Crystal record: FrZnAs (P-6m2)

The starting structure is a guess, made by putting other elements into another crystal's structure, with its cell estimated from like compounds, by learned potentials and a fit to DFT's volumes.

How was it computed?
The geometry is from r2SCAN (our DFT code, 500 eV cutoff) under symmetry constraints. Values from the hybrid HSE06 (our DFT code), PBEsol (our DFT code) and the machine-learned potential PET-MAD-S 1.6 follow a separate relaxation.

Computing times, on virtual CPUs of a shared AMD EPYC server
Method | k-points | One run
r2SCAN (our DFT code) | 10×10×7 | 37 s on 1 CPU
r2SCAN (VASP) | 10×10×7 | not given
PBEsol (our DFT code) | 10×10×7 | 29 s on 1 CPU
r2SCAN+SOC (our DFT code) | 10×10×7 | 98 s on 1 CPU
r2SCAN-L (VASP) | 10×10×7 | not given
HSE06 (our DFT code) | 10×10×7 | 46 s on 8 CPUs
HSE12s (our DFT code) | 10×10×7 | 42 s on 8 CPUs
PET-MAD-S 1.6 | n/a | 1 s on 1 CPU
One run is the wall time to compute the 3-atom cell from scratch, at fixed geometry with those k-points, plus any analysis of its bands, orbitals and charges, which differs between methods.

Where are the atoms?
The crystal is hexagonal (P-6m2). Its primitive cell in POSCAR format:
FrZnAs
1.0
4.2616 0 0
-2.1308 3.6907 0
0 0 6.0529
Zn As Fr
1 1 1
Direct
0.3333 0.6667 0.5
0.6667 0.3333 0.5
0 0 0

What is known of its stability?
At 0 K, PBEsol finds no imaginary vibration at the zone centre.

What does the calculation predict?
Property | r2SCAN | HSE06 | PBEsol | PET-MAD-S 1.6
Band gap (eV) | 0.42 | 0.64 | 0.04 | n/a
Formation energy (eV/atom) | −0.513 | −0.454 | −0.360 | −0.521
Volume per atom (Å³) | 31.73 | 32.15 | 30.61 | 32.17
Bulk modulus (GPa) | 33 | 31 | 33 | 35
Shear modulus (GPa) | 22 | 20 | 21 | 20
Debye temperature from elasticity (K) | 192 | 187 | 188 | 186

In r2SCAN the gap is nearly direct; the valence edge is mainly As p; the conduction edge is mainly Fr s and As s.